Relaxed structures from a DFT study of P2 adsorbed on Si-terminated NbSi2(10-12)

They can include metastable forms and reference structures, such as a clean host or a free molecule. Learned potentials proposed many of the starting structures, and made any amorphous part.

A slab (Nb27P2Si60), relaxed in rev-vdW-DF2 with the first 45 atoms held:
89
Lattice="14.3393 0 0 -4.658 10.7008 0 0 0 22.5" pbc="T T F"
Si 10.837 1.617 6
Si 6.56 2.243 6.037
Si -0.275 5.184 6
Si 9.787 5.81 6.037
Si 2.952 8.751 6
Si -1.325 9.377 6.037
Si 13.782 0.504 6.487
Si 2.67 4.071 6.487
Si 5.897 7.638 6.487
Nb 8.364 0.541 6.881
Si 4.105 1.081 6.863
Nb 11.592 4.108 6.881
Si 7.332 4.648 6.863
Nb 0.479 7.674 6.881
Si 10.559 8.215 6.863
Nb 0.284 2.986 7.313
Nb 3.511 6.553 7.313
Nb 6.738 10.12 7.313
Nb 1.702 0.082 7.744
Nb 4.929 3.648 7.744
Nb 8.156 7.215 7.744
Si 9.119 3.031 7.763
Si -1.993 6.598 7.763
Si 1.234 10.165 7.763
Si 12.238 1.901 8.138
Si 1.126 5.468 8.138
Si 4.353 9.035 8.138
Si 6.803 2.023 8.588
Si 2.526 2.649 8.626
Si 10.03 5.59 8.588
Si 5.753 6.216 8.626
Si -1.082 9.157 8.588
Si 8.981 9.783 8.626
Si 9.748 0.911 9.076
Si -1.364 4.478 9.076
Si 1.863 8.045 9.076
Nb 4.331 0.947 9.47
Si 0.071 1.487 9.451
Nb 7.558 4.514 9.47
Si 3.298 5.054 9.451
Nb 10.785 8.081 9.47
Si 6.525 8.621 9.451
Nb 10.589 3.393 9.901
Nb -0.523 6.96 9.901
Nb 2.704 10.526 9.901
Nb 12.004 0.497 10.3
Nb 0.885 4.058 10.337
Si 8.315 6.987 10.319
Nb 4.115 7.614 10.333
Si -2.799 10.555 10.317
Si 5.095 3.436 10.354
Si 8.23 2.281 10.694
Si 11.445 5.869 10.708
Si 0.339 9.441 10.713
Si 2.783 2.427 11.131
Si 12.834 3.046 11.162
Si 5.984 6.004 11.212
Si 1.725 6.635 11.234
Si 9.187 9.575 11.236
Si 4.942 10.178 11.161
Si 5.667 1.346 11.744
Si 8.943 4.889 11.706
Si -2.179 8.452 11.709
Nb 3.504 4.92 12.024
Nb 6.79 8.533 12.039
Nb 0.318 1.379 12.062
Si -0.746 5.49 12.113
Si 10.454 1.918 12.207
Si 2.545 9.039 12.228
Nb 3.331 0.18 12.412
Nb 6.632 3.802 12.425
Nb 9.809 7.341 12.4
Si 12.28 0.334 12.924
Nb 7.95 0.926 12.87
Nb 11.191 4.461 12.871
Nb 0.072 8.012 12.852
Si 1.129 3.825 13.019
Si 4.516 7.629 12.964
Si 7.453 6.233 13.198
Si -3.705 9.737 13.204
Si 3.17 2.522 13.525
Si 12.961 2.772 13.578
Si 8.943 3.308 13.625
Si -2.193 6.861 13.617
Si 5.242 10.11 13.586
Si 1.051 10.402 13.624
Si 1.566 6.066 13.72
P 4.796 4.053 14.147
P 3.78 6.064 14.471

A slab (Nb27P2Si60), relaxed in rev-vdW-DF2 with the first 45 atoms held:
89
Lattice="14.3393 0 0 -4.658 10.7008 0 0 0 22.5" pbc="T T F"
Si 10.837 1.617 6
Si 6.56 2.243 6.037
Si -0.275 5.184 6
Si 9.787 5.81 6.037
Si 2.952 8.751 6
Si -1.325 9.377 6.037
Si 13.782 0.504 6.487
Si 2.67 4.071 6.487
Si 5.897 7.638 6.487
Nb 8.364 0.541 6.881
Si 4.105 1.081 6.863
Nb 11.592 4.108 6.881
Si 7.332 4.648 6.863
Nb 0.479 7.674 6.881
Si 10.559 8.215 6.863
Nb 0.284 2.986 7.313
Nb 3.511 6.553 7.313
Nb 6.738 10.12 7.313
Nb 1.702 0.082 7.744
Nb 4.929 3.648 7.744
Nb 8.156 7.215 7.744
Si 9.119 3.031 7.763
Si -1.993 6.598 7.763
Si 1.234 10.165 7.763
Si 12.238 1.901 8.138
Si 1.126 5.468 8.138
Si 4.353 9.035 8.138
Si 6.803 2.023 8.588
Si 2.526 2.649 8.626
Si 10.03 5.59 8.588
Si 5.753 6.216 8.626
Si -1.082 9.157 8.588
Si 8.981 9.783 8.626
Si 9.748 0.911 9.076
Si -1.364 4.478 9.076
Si 1.863 8.045 9.076
Nb 4.331 0.947 9.47
Si 0.071 1.487 9.451
Nb 7.558 4.514 9.47
Si 3.298 5.054 9.451
Nb 10.785 8.081 9.47
Si 6.525 8.621 9.451
Nb 10.589 3.393 9.901
Nb -0.523 6.96 9.901
Nb 2.704 10.526 9.901
Nb 12.005 0.491 10.304
Si 5.068 3.432 10.325
Nb 0.893 4.056 10.306
Si 8.324 7.001 10.318
Nb 4.131 7.628 10.305
Si -2.804 10.564 10.322
Si 8.235 2.282 10.692
Si 11.443 5.864 10.713
Si 0.337 9.427 10.7
Si 12.835 3.07 11.188
Si 5.992 6.004 11.246
Si 1.736 6.612 11.162
Si 9.183 9.562 11.249
Si 4.943 10.195 11.168
Si 2.732 2.445 11.286
Si 5.726 1.306 11.663
Si 8.916 4.875 11.729
Si -2.177 8.456 11.702
Nb 6.751 8.536 12.028
Nb 0.309 1.381 12.051
Nb 3.579 4.96 12.096
Si 10.477 1.891 12.191
Si -0.651 5.46 12.206
Si 2.562 9.024 12.206
Nb 3.368 0.169 12.409
Nb 6.586 3.743 12.415
Nb 9.824 7.332 12.406
Si 12.271 0.223 12.94
Nb 7.966 0.896 12.851
Si 1.147 3.813 12.938
Nb 11.176 4.451 12.884
Si 4.367 7.457 12.928
Nb 0.083 8.017 12.854
Si 7.47 6.328 13.237
Si -3.701 9.752 13.216
Si 4.226 2.442 13.309
Si 12.794 2.597 13.581
Si 1.747 6.219 13.577
Si -2.18 6.854 13.594
Si 5.007 9.845 13.583
Si 1.055 10.415 13.614
Si 8.887 3.262 13.662
P 4.84 4.335 14.297
P 7.027 4.776 14.809
